Relaxed surfaces of OsGa (Pm-3m)

Miller indices refer to the conventional cell with roughly a = 3.0 Å. A slab's termination, or an adsorbate's site, needn't be the most stable one. Unless it was free, the lattice is the bulk crystal's, which may come from another functional.

A (111) slab (9 Ga and 9 Os atoms), relaxed in r2SCAN with the first 8 atoms held:
18
Lattice="4.2686 0 0 2.1343 3.6967 0 0 0 29.1925" pbc="T T F"
Ga 4.269 2.464 11.547
Os 0 0 12.418
Ga 2.134 1.232 13.289
Os 4.269 2.464 14.161
Ga 0 0 15.032
Os 2.134 1.232 15.903
Ga 4.269 2.464 16.775
Os 0 0 17.646
Ga 5.164 2.982 7.028
Os 0.887 0.512 7.781
Os 2.995 1.729 8.243
Ga 6.315 3.646 9.941
Os 2.122 1.225 10.529
Ga 2.136 1.233 18.491
Os 4.273 2.467 19.358
Ga 0.001 0.001 20.325
Os 2.133 1.231 21.024
Ga 4.266 2.463 22.004

A (110) slab (14 Ga and 14 Os atoms), relaxed in r2SCAN:
28
Lattice="5.2279 0 0 1.7426 4.9289 0 0 0 27.1858" pbc="T T F"
Ga 2.761 0.111 6.996
Ga 5.933 2.353 6.997
Os 3.361 2.626 7.307
Os 1.848 4.766 7.307
Os 1.727 1.227 9.279
Ga 4.341 1.228 9.303
Os 5.212 3.693 9.279
Ga 2.597 3.692 9.443
Ga 6.101 2.472 11.423
Ga 4.334 4.919 11.424
Os 5.199 0.025 11.457
Os 3.493 2.438 11.457
Os 1.732 1.232 13.58
Ga 4.346 1.231 13.604
Ga 2.604 3.696 13.556
Os 5.218 3.696 13.58
Ga 2.617 0.008 15.736
Os 3.457 2.49 15.703
Ga 6.078 2.456 15.737
Os 1.751 4.903 15.703
Ga 4.353 1.236 17.717
Os 1.738 1.235 17.881
Ga 2.61 3.7 17.857
Os 5.223 3.7 17.881
Os 5.103 0.161 19.853
Os 3.589 2.301 19.853
Ga 1.018 2.575 20.163
Ga 4.189 4.817 20.164

A (210) slab (24 Ga and 24 Os atoms), relaxed in r2SCAN:
48
Lattice="6.0367 0 0 0 6.7492 0 0 0 30.5782" pbc="T T F"
Ga 1.509 6.498 7.378
Os 3.279 1.388 8.139
Os 5.776 1.388 8.139
Ga 1.509 3.344 8.294
Ga 4.528 3.682 8.296
Os 0.083 5.404 9.186
Os 2.935 5.404 9.186
Ga 1.509 0.688 10.013
Ga 4.528 0.476 10.086
Os 3.066 2.728 10.433
Os 5.989 2.728 10.433
Ga 1.509 4.679 11.207
Ga 4.528 4.744 11.206
Os 0.037 6.727 12.022
Os 2.981 6.727 12.022
Ga 4.528 2.038 12.517
Ga 1.509 2.091 12.495
Os 3.034 4.048 13.235
Os 6.021 4.048 13.235
Ga 1.509 6.023 14.037
Ga 4.528 6.055 14.012
Os 0.013 1.382 14.543
Os 3.005 1.382 14.543
Ga 1.509 3.384 15.284
Ga 4.528 3.365 15.294
Os 3.032 5.367 16.035
Os 6.023 5.367 16.035
Ga 4.528 0.727 16.541
Ga 1.509 0.694 16.567
Os 0.016 2.701 17.343
Os 3.002 2.701 17.343
Ga 1.509 4.711 18.061
Ga 4.528 4.659 18.083
Os 3.056 0.022 18.556
Os 6 0.022 18.556
Ga 1.509 2.006 19.372
Ga 4.528 2.071 19.371
Os 0.048 4.021 20.145
Os 2.97 4.021 20.145
Ga 1.509 6.273 20.492
Ga 4.528 6.061 20.565
Os 3.101 1.345 21.393
Os 5.954 1.345 21.393
Ga 1.509 3.067 22.282
Ga 4.528 3.405 22.284
Os 0.26 5.361 22.439
Os 2.758 5.361 22.439
Ga 4.528 0.251 23.2

A (221) slab (30 Ga and 30 Os atoms), relaxed in r2SCAN:
60
Lattice="6.7492 0 0 -2.6997 8.0991 0 0 0 29.4718" pbc="T T F"
Ga 0.7 2.748 7.633
Os 0.231 0.088 7.712
Ga -0.541 6.276 7.651
Os 2.486 0.885 8.253
Ga 3.525 3.301 8.449
Os 1.5 4.962 8.432
Ga 1.809 7.492 8.408
Os 3.885 5.987 8.853
Os 5.436 1.674 8.964
Ga -0.775 4.257 9.6
Ga 0.732 0.231 10.027
Os 1.339 2.774 10.23
Os 0.022 6.683 10.239
Ga 3.345 1.123 10.696
Ga 2.075 5.191 10.83
Os 4.057 3.57 11.102
Os 2.638 7.66 11.209
Ga 6.068 2.025 11.635
Ga 4.69 6.056 11.626
Os -0.023 4.488 12.194
Os 1.357 0.444 12.345
Ga 2.037 2.943 12.726
Ga 0.673 6.951 12.751
Os 4.072 1.356 13.19
Os 2.745 5.409 13.26
Ga 4.717 3.806 13.67
Ga 3.35 7.877 13.739
Os 0.001 2.266 14.212
Os -1.363 6.276 14.221
Ga 2.025 0.675 14.736
Ga 0.675 4.724 14.736
Os 2.713 3.173 15.25
Os 1.349 7.183 15.259
Ga 4.749 1.572 15.733
Ga 3.382 5.643 15.802
Os 5.354 4.04 16.212
Os 4.027 8.093 16.282
Ga 0.677 2.498 16.72
Ga -0.687 6.506 16.746
Os 2.693 0.906 17.127
Os 1.373 4.961 17.277
Ga 3.409 3.393 17.845
Ga 2.031 7.424 17.837
Os 5.461 1.789 18.263
Os 4.042 5.879 18.369
Ga -0.725 4.258 18.642
Ga 0.704 0.227 18.776
Os 1.328 2.766 19.233
Os 0.011 6.675 19.242
Ga 3.317 1.119 19.444
Ga 2.125 5.192 19.872
Os 2.663 7.775 20.508
Os 4.214 3.462 20.619
Os -0.15 4.487 21.04
Ga 4.575 6.148 21.023
Ga -0.459 1.957 21.064
Os 1.563 0.465 21.218
Os 3.818 1.262 21.76
Ga 1.89 3.173 21.821
Ga 0.65 6.701 21.839
